Relaxed point defects in AsP31Al32 (P-43m)

Each is one defect in a periodic cell, named by the atoms that it adds and removes. Nearby atoms may have rearranged, and its site needn't be the most stable one. Unless it was free, the lattice is the bulk crystal's, which may come from another functional.

One Al vacancy (Al31AsP31, net moment 3 μB), relaxed in r2SCAN:
63
Lattice="10.9695 0 0 0 10.9695 0 10.9695 10.9695 10.9695" pbc="T T T"
P 8.233 8.233 0.001
As 0.094 0.094 0.094
Al 6.848 1.365 1.365
Al 4.094 4.094 1.376
Al 9.598 4.1 1.351
Al 1.365 6.848 1.365
Al 6.853 6.853 1.365
Al 4.1 9.598 1.351
Al 9.6 9.6 1.404
P 5.481 2.738 2.738
P 10.94 2.749 2.749
P 2.738 5.481 2.738
P 8.224 5.475 2.737
P 5.475 8.224 2.737
P 10.961 8.205 2.748
P 2.749 10.94 2.749
P 8.205 10.961 2.748
Al 6.85 4.106 4.106
Al 12.346 4.094 4.094
Al 9.591 6.843 4.114
Al 4.106 6.85 4.106
Al 6.843 9.591 4.114
Al 12.32 9.598 4.1
Al 4.094 12.346 4.094
Al 9.598 12.32 4.1
P 5.48 5.48 5.48
P 10.967 5.474 5.474
P 8.222 8.222 5.484
P 13.707 8.224 5.475
P 5.474 10.967 5.474
P 10.961 10.961 5.483
P 8.224 13.707 5.475
P 13.707 13.707 5.481
Al 15.083 9.591 6.843
Al 12.334 12.334 6.848
Al 9.591 15.083 6.843
Al 6.851 6.851 6.851
Al 12.335 6.853 6.853
Al 9.595 9.595 6.858
Al 6.853 12.335 6.853
Al 15.076 15.076 6.85
P 10.97 8.233 8.233
P 16.453 8.222 8.222
P 8.233 10.97 8.233
P 13.717 10.961 8.205
P 10.961 13.717 8.205
P 16.445 13.707 8.224
P 13.707 16.445 8.224
P 8.222 16.453 8.222
Al 12.374 9.6 9.6
Al 17.828 9.595 9.595
Al 15.069 12.32 9.598
Al 9.6 12.374 9.6
Al 12.32 15.069 9.598
Al 17.812 15.083 9.591
Al 9.595 17.828 9.595
Al 15.083 17.812 9.591
P 13.718 13.718 10.94
P 16.453 10.961 10.961
P 19.175 13.717 10.961
P 16.444 16.444 10.967
P 10.961 16.453 10.961
P 13.717 19.175 10.961
